Relaxed structures from a DFT study of Se on O's site in Al2O3 (R-3c)

They can include metastable forms and reference structures, such as a clean host or a free molecule. Learned potentials proposed many of the starting structures, and made any amorphous part.

A periodic cell (Al76O113Se, charge +6), relaxed in HSE06:
190
Lattice="4.7596 10.9917 -4.3321 7.1393 -9.6178 -4.3321 -11.8989 -1.374 -4.3321" pbc="T T T"
Al 0.006 0.02 -11.084
Al -0.003 -2.733 -10.591
Al -2.359 1.423 -10.602
Al 2.371 1.377 -10.59
O 6.404 -0.113 -9.948
O -3.097 -5.366 -9.754
O 1.638 -2.857 -9.756
O -0.738 -1.249 -9.768
O -3.318 0.027 -9.785
O 1.458 0.005 -9.75
O -0.72 1.282 -9.764
O -3.1 2.889 -9.753
O -0.959 -4.086 -9.736
O 4.038 -1.236 -9.706
O 4.087 1.244 -9.742
O 1.659 2.869 -9.746
O -0.901 4.174 -9.746
O -3.085 5.428 -9.743
O -3.242 -2.806 -9.624
Al -2.355 -1.293 -8.98
Al -4.725 -5.557 -8.919
Al 0.005 -5.5 -8.915
Al 2.342 -1.383 -8.904
Al -4.751 2.773 -8.915
Al -0.013 2.763 -8.915
Al 4.765 2.758 -8.88
Al -2.448 6.902 -8.831
Al 7.146 -1.363 -8.75
Al -4.749 -8.256 -8.415
Al -2.314 -4.145 -8.393
Al 2.359 -4.123 -8.432
Al 0.035 0.035 -8.448
Al 4.652 0.003 -8.368
Al -4.782 0.085 -8.406
Al 9.563 0.056 -8.392
Al 2.388 4.014 -8.406
Al -2.39 4.156 -8.433
Al -4.799 8.257 -8.423
Al -4.768 -2.738 -8.265
O -1.651 -0.02 -7.65
O -3.829 -9.612 -7.58
O -1.633 -8.37 -7.565
O -6.401 -8.33 -7.588
O 0.749 -6.766 -7.579
O -4.004 -6.742 -7.584
O -6.18 -5.453 -7.558
O -1.439 -5.512 -7.574
O 3.316 -5.482 -7.585
O -3.977 -4.195 -7.557
O 0.713 -4.239 -7.589
O 5.516 -4.178 -7.578
O -6.445 -2.646 -7.614
O 3.073 -2.634 -7.592
O 7.869 -2.634 -7.582
O 0.889 -1.37 -7.586
O 5.68 -1.361 -7.583
O 10.368 -1.378 -7.585
O -3.829 -1.335 -7.591
O -6.429 -0.12 -7.59
O 3.06 -0.12 -7.56
O 7.879 -0.105 -7.59
O 5.531 1.418 -7.59
O -4.027 1.515 -7.583
O 0.723 1.493 -7.576
O 10.25 1.516 -7.599
O -6.212 2.741 -7.589
O 3.329 2.695 -7.576
O -1.452 2.798 -7.582
O 8.081 2.763 -7.619
O -4.037 4.031 -7.583
O 0.748 3.976 -7.582
O 5.507 3.978 -7.563
O -6.448 5.61 -7.575
O -1.661 5.639 -7.573
O 0.927 6.791 -7.576
O -3.87 6.888 -7.56
O -6.449 8.13 -7.591
O -4.049 9.731 -7.58
O -1.684 -2.601 -7.536
O 3.128 5.502 -7.51
O -1.698 8.143 -7.532
Al 4.681 -2.748 -6.762
Al 7.176 1.441 -6.76
Al -2.387 1.472 -6.763
Al -0.023 5.374 -6.76
Al -0.052 8.125 -6.798
Al -2.44 9.655 -6.757
Al -2.35 -6.886 -6.738
Al -7.122 -6.846 -6.739
Al 2.391 -6.821 -6.737
Al 0.009 -2.76 -6.748
Al 9.55 -2.807 -6.749
Al -7.152 1.379 -6.747
Al 2.357 1.363 -6.716
Al -4.8 5.494 -6.745
Al 4.818 5.459 -6.71
Al 7.138 -1.373 -6.375
Al -2.229 -1.181 -6.426
Al -4.715 -5.512 -6.309
Al 0.02 -5.515 -6.271
Al 4.772 -5.495 -6.258
Al -7.221 -1.38 -6.335
Al 2.342 -1.373 -6.256
Al 0.006 2.718 -6.251
Al -4.777 2.783 -6.276
Al 7.149 6.876 -6.252
Al 2.35 -9.483 -6.171
Al -9.519 2.723 -6.245
Al 4.75 2.735 -6.238
Al 2.416 6.751 -6.199
Al -2.485 6.865 -6.228
O 1.51 8.29 -5.592
O 4.018 -9.791 -5.475
O -0.702 6.894 -5.52
O 1.637 -8.09 -5.387
O 6.403 -8.139 -5.423
O -0.926 -6.867 -5.394
O 3.834 -6.872 -5.44
O -3.106 -5.556 -5.407
O 1.661 -5.598 -5.418
O 6.412 -5.604 -5.417
O -0.736 -4.029 -5.419
O 4.068 -3.992 -5.414
O 1.437 -2.753 -5.417
O -8.046 -2.74 -5.412
O -10.253 -1.493 -5.414
O -0.763 -1.49 -5.422
O 4.025 -1.505 -5.446
O -5.53 -1.358 -5.45
O -3.144 0.041 -5.421
O -7.852 0.099 -5.41
O 1.634 0.104 -5.403
O -10.447 1.368 -5.402
O -5.697 1.414 -5.427
O -0.952 1.358 -5.423
O 3.83 1.36 -5.423
O -7.874 2.636 -5.41
O -3.127 2.615 -5.404
O 1.644 2.623 -5.405
O 6.413 2.606 -5.422
O -5.501 4.247 -5.422
O 4.042 4.217 -5.399
O -0.74 4.255 -5.411
O -3.313 5.494 -5.401
O 1.428 5.466 -5.384
O 6.225 5.501 -5.414
O 4.027 6.748 -5.404
O 6.408 8.355 -5.409
O 3.806 9.576 -5.417
O -5.448 -3.909 -5.338
O 6.336 -2.643 -5.279
O 6.449 -0.022 -5.289
Se -4.423 -2.576 -5.178
Al 4.769 -8.216 -4.589
Al 2.372 -4.124 -4.572
Al -9.517 -0.002 -4.576
Al -0.001 -0.01 -4.566
Al 4.681 -0.004 -4.593
Al -4.783 0.164 -4.569
Al -2.398 4.119 -4.571
Al 2.397 4.083 -4.555
Al 4.769 8.218 -4.564
Al -2.191 -4.355 -4.433
Al 2.39 -6.837 -4.081
Al 0.029 -2.762 -4.102
Al 4.696 -2.777 -4.072
Al -7.158 1.391 -4.094
Al -2.344 1.383 -4.088
Al 2.348 1.37 -4.079
Al 0.028 5.428 -4.059
Al 4.76 5.476 -4.078
O -4.047 -1.648 -3.598
O 3.127 -5.362 -3.252
O -1.672 -2.928 -3.309
O 3.079 -2.858 -3.251
O -1.479 -0.028 -3.263
O 3.271 -0.02 -3.262
O -1.647 2.876 -3.256
O 3.109 5.36 -3.251
O 0.913 -4.14 -3.25
O 0.694 -1.276 -3.24
O -6.158 -0.004 -3.241
O -4.006 1.193 -3.23
O 0.703 1.247 -3.246
O 3.099 2.839 -3.241
O 0.93 4.101 -3.227
Al -2.252 -1.421 -2.411
Al 2.343 -1.391 -2.4
Al 0 2.735 -2.397
Al 0.013 0.01 -1.917

A periodic cell (Al76O113Se, charge +5, net moment 1 μB), relaxed in HSE06:
190
Lattice="4.7596 10.9917 -4.3321 7.1393 -9.6178 -4.3321 -11.8989 -1.374 -4.3321" pbc="T T T"
Al 0.007 0.015 -11.081
Al -0.001 -2.737 -10.595
Al -2.357 1.412 -10.601
Al 2.371 1.378 -10.592
O 6.335 -0.101 -9.874
O -3.09 -5.374 -9.765
O 1.639 -2.86 -9.755
O -0.734 -1.258 -9.76
O -3.318 0.025 -9.787
O 1.458 0.003 -9.751
O -0.717 1.276 -9.757
O -3.105 2.877 -9.752
O -0.914 4.142 -9.756
O -0.956 -4.092 -9.737
O 4.03 -1.245 -9.722
O 4.067 1.247 -9.744
O 1.656 2.877 -9.747
O -3.105 5.404 -9.748
O -3.241 -2.811 -9.628
Al -2.356 -1.293 -8.978
Al -4.725 -5.561 -8.935
Al 0.009 -5.508 -8.911
Al 2.352 -1.383 -8.907
Al 4.782 2.749 -8.901
Al -4.751 2.768 -8.909
Al -0.011 2.758 -8.912
Al 7.137 -1.376 -8.771
Al -2.464 6.878 -8.842
Al -4.749 -8.265 -8.423
Al -2.314 -4.151 -8.403
Al 2.36 -4.123 -8.43
Al 0.037 0.033 -8.446
Al 4.686 -0.002 -8.401
Al -4.778 0.085 -8.41
Al 9.554 0.058 -8.406
Al 2.392 4.024 -8.405
Al -2.391 4.144 -8.435
Al -4.798 8.257 -8.426
Al -4.761 -2.737 -8.275
O -3.827 -9.614 -7.578
O -1.633 -8.369 -7.571
O -6.399 -8.339 -7.588
O -4.001 -6.758 -7.593
O 0.742 -6.759 -7.58
O -6.195 -5.499 -7.6
O -1.443 -5.512 -7.576
O 3.316 -5.475 -7.584
O -3.989 -4.226 -7.596
O 0.709 -4.235 -7.586
O 5.518 -4.176 -7.583
O -6.439 -2.656 -7.616
O 3.073 -2.635 -7.592
O 7.869 -2.64 -7.58
O 0.893 -1.37 -7.584
O 5.677 -1.375 -7.582
O 10.374 -1.377 -7.583
O -3.821 -1.322 -7.615
O -6.422 -0.13 -7.588
O 3.079 -0.123 -7.571
O 7.872 -0.111 -7.583
O -1.644 -0.025 -7.646
O 5.527 1.423 -7.583
O -4.021 1.512 -7.583
O 0.731 1.497 -7.581
O 10.258 1.508 -7.579
O -6.207 2.734 -7.582
O 3.33 2.699 -7.58
O -1.447 2.793 -7.583
O 8.082 2.772 -7.6
O -4.036 4.024 -7.583
O 0.745 3.992 -7.583
O 5.506 3.976 -7.576
O -6.441 5.608 -7.576
O -1.664 5.632 -7.579
O -3.864 6.888 -7.566
O -6.445 8.129 -7.591
O -1.674 8.153 -7.552
O -4.05 9.729 -7.584
O -1.695 -2.608 -7.528
O 3.124 5.514 -7.516
O 0.94 6.813 -7.547
Al 0.001 8.232 -6.874
Al 9.552 -2.809 -6.756
Al 4.684 -2.748 -6.763
Al 7.179 1.438 -6.768
Al -2.381 1.467 -6.757
Al -0.021 5.41 -6.754
Al -2.436 9.661 -6.759
Al -7.143 -6.863 -6.747
Al -2.346 -6.889 -6.742
Al 2.392 -6.838 -6.742
Al 0.004 -2.756 -6.741
Al -7.139 1.367 -6.738
Al 2.368 1.359 -6.726
Al -4.79 5.49 -6.742
Al 4.807 5.456 -6.717
Al 7.136 -1.375 -6.387
Al -2.242 -1.182 -6.418
Al -4.74 -5.565 -6.333
Al 0.014 -5.51 -6.268
Al 4.77 -5.497 -6.262
Al -7.22 -1.379 -6.325
Al 2.345 -1.374 -6.26
Al -9.506 2.717 -6.251
Al 0.012 2.732 -6.254
Al 4.755 2.73 -6.252
Al -4.773 2.76 -6.26
Al 7.137 6.87 -6.257
Al 2.417 -9.549 -6.232
Al 2.407 6.783 -6.186
Al -2.459 6.871 -6.239
O -5.573 -4.074 -5.459
O -0.693 6.898 -5.542
O 1.518 8.303 -5.538
O 4.048 -9.741 -5.399
O 1.661 -8.127 -5.406
O 6.413 -8.133 -5.417
O -0.929 -6.866 -5.398
O 3.841 -6.859 -5.428
O 1.654 -5.605 -5.42
O 6.418 -5.608 -5.43
O -3.126 -5.537 -5.413
O -0.753 -4.024 -5.411
O 4.059 -3.993 -5.421
O 1.432 -2.754 -5.417
O -8.055 -2.748 -5.417
Se -4.54 -2.747 -5.351
O -10.254 -1.494 -5.416
O -0.763 -1.482 -5.423
O 4.023 -1.508 -5.442
O -5.56 -1.405 -5.399
O -3.129 0.047 -5.422
O -7.859 0.097 -5.418
O 1.638 0.106 -5.409
O -10.439 1.368 -5.406
O -5.673 1.37 -5.413
O -0.941 1.37 -5.427
O 3.834 1.358 -5.424
O -7.861 2.63 -5.413
O -3.114 2.627 -5.414
O 1.652 2.627 -5.411
O 6.412 2.602 -5.419
O -5.496 4.24 -5.418
O 4.047 4.215 -5.406
O -0.734 4.264 -5.413
O -3.308 5.501 -5.406
O 1.44 5.47 -5.377
O 6.219 5.494 -5.415
O 4.027 6.749 -5.405
O 6.404 8.353 -5.412
O 3.803 9.582 -5.428
O 6.331 -2.649 -5.293
O 6.448 -0.03 -5.29
Al 4.77 -8.214 -4.579
Al 2.363 -4.129 -4.575
Al -9.515 -0.001 -4.577
Al 0.001 0.003 -4.564
Al 4.684 -0.009 -4.592
Al -2.394 4.13 -4.573
Al 2.404 4.086 -4.56
Al 4.76 8.227 -4.571
Al -4.742 0.086 -4.508
Al -2.225 -4.327 -4.417
Al 2.391 -6.854 -4.096
Al 0.009 -2.753 -4.094
Al 4.697 -2.79 -4.077
Al -7.137 1.379 -4.092
Al -2.348 1.401 -4.088
Al 2.358 1.373 -4.085
Al 0.034 5.429 -4.062
Al 4.769 5.475 -4.081
O 3.11 -5.369 -3.257
O 0.903 -4.137 -3.25
O -1.695 -2.896 -3.308
O 3.078 -2.864 -3.253
O -1.451 0.014 -3.256
O 3.277 -0.023 -3.263
O -1.639 2.888 -3.26
O 3.12 5.359 -3.253
O -3.986 -1.267 -3.236
O 0.699 -1.272 -3.246
O -6.189 0.008 -3.237
O -4.001 1.27 -3.24
O 0.721 1.255 -3.248
O 3.113 2.84 -3.245
O 0.94 4.099 -3.232
Al 2.343 -1.392 -2.403
Al -2.311 -1.349 -2.429
Al 0.006 2.736 -2.401
Al 0.007 0.009 -1.92

A periodic cell (Al76O113Se, charge +4), relaxed in HSE06:
190
Lattice="4.7596 10.9917 -4.3321 7.1393 -9.6178 -4.3321 -11.8989 -1.374 -4.3321" pbc="T T T"
Al 0.007 0.013 -11.075
Al -0.005 -2.738 -10.595
Al -2.36 1.412 -10.599
Al 2.366 1.379 -10.591
O 6.309 -0.084 -9.865
O -3.093 -5.38 -9.775
O 1.635 -2.859 -9.755
O -0.738 -1.259 -9.758
O -3.317 0.027 -9.794
O -3.106 2.878 -9.753
O -0.915 4.144 -9.759
O -3.107 5.402 -9.752
O -0.956 -4.095 -9.742
O 4.015 -1.245 -9.714
O 1.451 0.004 -9.748
O -0.724 1.274 -9.749
O 4.055 1.252 -9.742
O 1.652 2.871 -9.744
O -3.239 -2.816 -9.642
Al -2.364 -1.296 -8.972
Al -4.728 -5.555 -8.933
Al 0.006 -5.506 -8.912
Al 2.347 -1.379 -8.904
Al 4.78 2.749 -8.903
Al -4.751 2.769 -8.91
Al -0.015 2.76 -8.911
Al -2.432 6.877 -8.862
Al 7.132 -1.374 -8.812
Al -4.747 -8.261 -8.42
Al -2.322 -4.156 -8.411
Al 2.357 -4.119 -8.431
Al 0.022 0.027 -8.436
Al 4.691 -0.005 -8.407
Al -4.781 0.084 -8.417
Al 9.548 0.061 -8.401
Al 2.388 4.028 -8.407
Al -2.388 4.143 -8.436
Al -4.787 8.252 -8.426
Al -4.76 -2.739 -8.236
O -3.832 -9.615 -7.576
O -1.64 -8.365 -7.572
O -6.4 -8.34 -7.586
O -4.009 -6.759 -7.59
O 0.736 -6.754 -7.581
O -6.207 -5.506 -7.617
O -1.448 -5.513 -7.579
O 3.312 -5.469 -7.585
O -3.996 -4.25 -7.631
O 0.704 -4.231 -7.588
O 5.515 -4.179 -7.583
O -6.449 -2.65 -7.635
O 3.07 -2.635 -7.59
O 7.868 -2.637 -7.59
O 0.889 -1.372 -7.583
O 5.675 -1.377 -7.591
O 10.376 -1.375 -7.584
O -3.821 -1.313 -7.645
O -6.43 -0.116 -7.609
O -1.653 -0.05 -7.627
O 3.077 -0.121 -7.571
O 7.866 -0.111 -7.591
O 5.522 1.428 -7.583
O -4.024 1.512 -7.586
O 0.726 1.489 -7.577
O 10.261 1.509 -7.571
O -6.209 2.739 -7.585
O 3.326 2.702 -7.579
O -1.452 2.782 -7.582
O 8.079 2.776 -7.596
O -4.038 4.025 -7.585
O 0.742 3.98 -7.576
O 5.506 3.978 -7.577
O -6.442 5.609 -7.579
O -1.659 5.626 -7.579
O -3.867 6.877 -7.575
O -6.442 8.128 -7.59
O -4.053 9.732 -7.581
O -1.7 -2.621 -7.544
O 3.141 5.51 -7.524
O 0.986 6.744 -7.491
O -1.722 8.148 -7.523
Al 0.014 8.23 -7.011
Al 9.544 -2.805 -6.758
Al 4.687 -2.744 -6.762
Al 7.176 1.434 -6.769
Al -7.141 -6.859 -6.748
Al -2.359 -6.885 -6.739
Al 2.387 -6.834 -6.744
Al -0.013 -2.752 -6.742
Al -7.139 1.367 -6.739
Al -2.383 1.444 -6.749
Al 2.366 1.359 -6.726
Al -0.024 5.398 -6.736
Al -4.788 5.493 -6.745
Al 4.808 5.458 -6.72
Al -2.437 9.67 -6.749
Al 7.132 -1.374 -6.393
Al -2.316 -1.235 -6.404
Al -4.75 -5.526 -6.331
Al 0.008 -5.51 -6.27
Al 4.767 -5.494 -6.262
Al -7.173 -1.382 -6.314
Al 2.341 -1.376 -6.261
Al -9.51 2.717 -6.251
Al 0.009 2.724 -6.253
Al 4.753 2.729 -6.254
Al -4.771 2.763 -6.262
Al 7.138 6.874 -6.258
Al 2.424 -9.547 -6.232
Al 2.397 6.772 -6.181
Al -2.46 6.879 -6.243
O -5.579 -4.071 -5.508
O -5.512 -1.349 -5.468
O -0.695 6.883 -5.545
O 1.528 8.312 -5.543
O 4.055 -9.724 -5.375
O 1.661 -8.123 -5.405
O 6.414 -8.131 -5.414
O -0.929 -6.871 -5.403
O 3.84 -6.853 -5.424
O -3.122 -5.555 -5.411
O 1.649 -5.602 -5.421
O 6.417 -5.608 -5.431
O -0.753 -4.028 -5.413
O 4.049 -3.992 -5.426
O 1.425 -2.751 -5.418
O -8.05 -2.744 -5.418
O -10.253 -1.493 -5.415
O -0.783 -1.489 -5.427
O 4.015 -1.505 -5.447
O -7.858 0.1 -5.421
O -3.127 0.069 -5.417
O 1.632 0.102 -5.408
O -10.439 1.366 -5.404
O -5.681 1.388 -5.416
O -0.94 1.372 -5.421
O 3.829 1.358 -5.428
O -7.866 2.633 -5.414
O -3.114 2.635 -5.417
O 1.65 2.622 -5.409
O 6.412 2.608 -5.424
O -5.498 4.243 -5.42
O 4.047 4.213 -5.405
O -0.735 4.254 -5.407
O -3.31 5.504 -5.408
O 1.447 5.454 -5.354
O 6.218 5.497 -5.417
O 4.026 6.751 -5.406
O 6.404 8.355 -5.415
O 3.809 9.589 -5.424
O 6.315 -2.653 -5.31
O 6.443 -0.022 -5.304
Se -4.521 -2.745 -5.135
Al 4.772 -8.209 -4.572
Al 2.358 -4.125 -4.576
Al -9.511 -0.003 -4.577
Al -0.012 -0.003 -4.569
Al 4.684 -0.008 -4.591
Al -2.397 4.131 -4.573
Al 2.403 4.08 -4.555
Al 4.761 8.23 -4.572
Al -4.758 0.089 -4.521
Al -2.232 -4.326 -4.425
Al 2.39 -6.853 -4.098
Al 4.696 -2.789 -4.084
Al -0.001 -2.75 -4.097
Al -7.142 1.381 -4.093
Al -2.359 1.399 -4.088
Al 2.356 1.368 -4.082
Al 0.034 5.433 -4.06
Al 4.765 5.477 -4.083
O 3.107 -5.368 -3.257
O 0.901 -4.133 -3.251
O -1.704 -2.888 -3.312
O 3.077 -2.861 -3.255
O 3.282 -0.017 -3.26
O -1.644 2.887 -3.257
O 3.121 5.359 -3.251
O 0.699 -1.271 -3.247
O -3.975 -1.178 -3.167
O -6.201 0.018 -3.236
O -1.45 0.019 -3.25
O -4.012 1.298 -3.245
O 0.721 1.255 -3.245
O 3.11 2.84 -3.245
O 0.935 4.096 -3.227
Al 2.353 -1.383 -2.403
Al -2.309 -1.34 -2.408
Al 0.002 2.736 -2.399
Al 0.01 0.012 -1.921

A periodic cell (Al76O113Se, charge +3, net moment 1 μB), relaxed in HSE06:
190
Lattice="4.7596 10.9917 -4.3321 7.1393 -9.6178 -4.3321 -11.8989 -1.374 -4.3321" pbc="T T T"
Al 0.008 0.008 -11.077
Al -0.002 -2.741 -10.597
Al -2.359 1.415 -10.601
Al 2.371 1.368 -10.591
O -3.095 -5.381 -9.778
O 1.637 -2.857 -9.755
O -0.739 -1.261 -9.763
O 6.285 -0.067 -9.838
O -3.316 0.036 -9.808
O -3.108 2.883 -9.754
O -0.913 4.129 -9.758
O -3.082 5.417 -9.754
O -0.955 -4.097 -9.744
O -3.237 -2.817 -9.654
O 4.019 -1.251 -9.721
O 1.45 -0.005 -9.75
O 4.048 1.249 -9.736
O -0.724 1.27 -9.75
O 1.654 2.842 -9.739
Al -2.37 -1.291 -8.982
Al -4.729 -5.555 -8.931
Al 0.004 -5.507 -8.907
Al 2.354 -1.38 -8.905
Al 4.776 2.747 -8.902
Al -4.753 2.775 -8.909
Al -0.01 2.751 -8.906
Al -2.358 6.904 -8.88
Al 7.121 -1.379 -8.837
Al -4.746 -8.264 -8.422
Al -2.32 -4.156 -8.418
Al 2.353 -4.119 -8.431
Al 0.018 0.019 -8.435
Al 4.703 -0.004 -8.417
Al -4.791 0.094 -8.426
Al 9.539 0.058 -8.401
Al 2.384 4.042 -8.413
Al -2.383 4.147 -8.435
Al -4.767 8.24 -8.428
Al -4.761 -2.733 -8.216
O -3.819 -1.29 -7.687
O -3.831 -9.623 -7.58
O -1.646 -8.368 -7.571
O -6.4 -8.34 -7.586
O -4.011 -6.768 -7.593
O 0.73 -6.747 -7.578
O -6.204 -5.504 -7.613
O -1.453 -5.513 -7.576
O 3.305 -5.469 -7.583
O -3.991 -4.26 -7.649
O 0.7 -4.227 -7.586
O 5.507 -4.188 -7.57
O -6.45 -2.651 -7.637
O -1.7 -2.618 -7.562
O 3.07 -2.637 -7.589
O 7.867 -2.633 -7.586
O 0.888 -1.376 -7.582
O 5.671 -1.378 -7.588
O 10.378 -1.374 -7.583
O -6.438 -0.102 -7.628
O -1.656 -0.054 -7.628
O 3.081 -0.124 -7.574
O 7.86 -0.109 -7.594
O 5.517 1.436 -7.58
O -4.029 1.518 -7.59
O 0.724 1.478 -7.573
O 10.261 1.508 -7.572
O -6.213 2.744 -7.587
O 3.321 2.709 -7.577
O -1.457 2.775 -7.582
O 8.078 2.782 -7.597
O -4.036 4.03 -7.588
O 0.739 3.966 -7.565
O 5.502 3.985 -7.575
O -6.437 5.611 -7.579
O -1.649 5.619 -7.576
O -3.843 6.878 -7.574
O -6.433 8.125 -7.591
O -4.042 9.726 -7.582
O 3.132 5.532 -7.543
O -1.677 8.138 -7.523
O 0.967 6.7 -7.422
Al 0.065 8.233 -7.132
Al 9.538 -2.802 -6.759
Al 4.689 -2.742 -6.757
Al 7.174 1.435 -6.773
Al -7.136 -6.856 -6.745
Al -2.361 -6.896 -6.731
Al 2.381 -6.837 -6.746
Al -0.026 -2.752 -6.736
Al -7.141 1.366 -6.735
Al -2.389 1.437 -6.746
Al 2.369 1.357 -6.728
Al -0.031 5.378 -6.708
Al -4.777 5.5 -6.748
Al 4.795 5.467 -6.729
Al -2.419 9.666 -6.748
Al 7.128 -1.371 -6.396
Al -2.348 -1.245 -6.411
Al -4.738 -5.539 -6.319
Al -0.001 -5.506 -6.261
Al 4.763 -5.492 -6.26
Al -7.136 -1.38 -6.28
Al 2.337 -1.378 -6.26
Al -9.514 2.718 -6.25
Al 0.006 2.712 -6.25
Al 4.749 2.734 -6.256
Al -4.777 2.765 -6.259
Al 7.147 6.878 -6.253
Al 2.414 -9.543 -6.233
Al 2.392 6.764 -6.184
Al -2.443 6.87 -6.241
O -5.465 -4.072 -5.488
O -0.716 6.833 -5.486
O 1.529 8.315 -5.534
O 4.053 -9.718 -5.368
O 1.661 -8.116 -5.397
O 6.412 -8.132 -5.414
O -0.92 -6.883 -5.406
O 3.838 -6.849 -5.421
O -3.111 -5.64 -5.407
O 1.647 -5.597 -5.418
O 6.411 -5.609 -5.428
O -0.765 -4.029 -5.408
O 4.044 -3.991 -5.421
O -8.047 -2.753 -5.418
O 1.416 -2.75 -5.416
O -10.25 -1.496 -5.415
O -0.8 -1.492 -5.427
O 4.01 -1.503 -5.444
O -5.6 -1.296 -5.404
O -7.878 0.12 -5.425
O -3.131 0.083 -5.424
O 1.628 0.098 -5.408
O -10.445 1.365 -5.404
O -5.692 1.408 -5.411
O -0.944 1.367 -5.419
O 3.825 1.357 -5.43
O -7.874 2.641 -5.412
O -3.118 2.638 -5.419
O 1.647 2.615 -5.404
O 6.411 2.618 -5.431
O -5.5 4.249 -5.42
O -0.739 4.232 -5.398
O 4.042 4.217 -5.407
O -3.311 5.499 -5.406
O 6.219 5.502 -5.418
O 4.024 6.75 -5.403
O 6.406 8.353 -5.413
O 3.812 9.595 -5.416
O 6.309 -2.655 -5.314
O 6.436 -0.016 -5.314
O 1.452 5.441 -5.334
Se -4.235 -2.807 -5.232
Al 4.769 -8.208 -4.572
Al 2.351 -4.118 -4.572
Al -9.511 -0.004 -4.579
Al -0.021 -0.01 -4.57
Al 4.682 -0.004 -4.579
Al -2.401 4.124 -4.568
Al 4.763 8.233 -4.572
Al -2.314 -4.29 -4.46
Al -4.791 0.046 -4.547
Al 2.399 4.077 -4.549
Al 2.386 -6.848 -4.097
Al -0.025 -2.76 -4.092
Al 4.697 -2.786 -4.082
Al -7.145 1.382 -4.091
Al -2.381 1.389 -4.09
Al 2.355 1.364 -4.08
Al 0.024 5.446 -4.06
Al 4.762 5.48 -4.085
O 3.108 -5.364 -3.253
O -1.711 -2.884 -3.282
O 3.078 -2.859 -3.255
O 3.284 -0.014 -3.256
O -1.654 2.879 -3.254
O 0.901 -4.129 -3.249
O 0.695 -1.275 -3.247
O -6.214 0.04 -3.206
O -1.453 0.018 -3.247
O -4.025 1.299 -3.248
O 0.718 1.254 -3.243
O 3.105 2.844 -3.246
O 0.926 4.098 -3.222
O 3.121 5.361 -3.247
O -3.977 -1.155 -3.143
Al 2.361 -1.377 -2.403
Al -2.311 -1.336 -2.394
Al -0.005 2.736 -2.401
Al 0.012 0.011 -1.922
